Relaxed crystal structures

Na3Cu2FeO6 (C2/m), relaxed in r2SCAN+U:
{"group": "C2/m", "cell": {"a": 5.643, "b": 8.588, "c": 5.717, "beta": 114.06}, "sites": [["Na", "2d", 0, 0.5, 0.5], ["Na", "4h", 0, 0.1692, 0.5], ["Cu", "4g", 0, 0.3321, 0], ["Fe", "2a", 0, 0, 0], ["O", "8j", 0.1936, 0.1571, 0.2158], ["O", "4i", 0.747, 0, 0.1723]]}
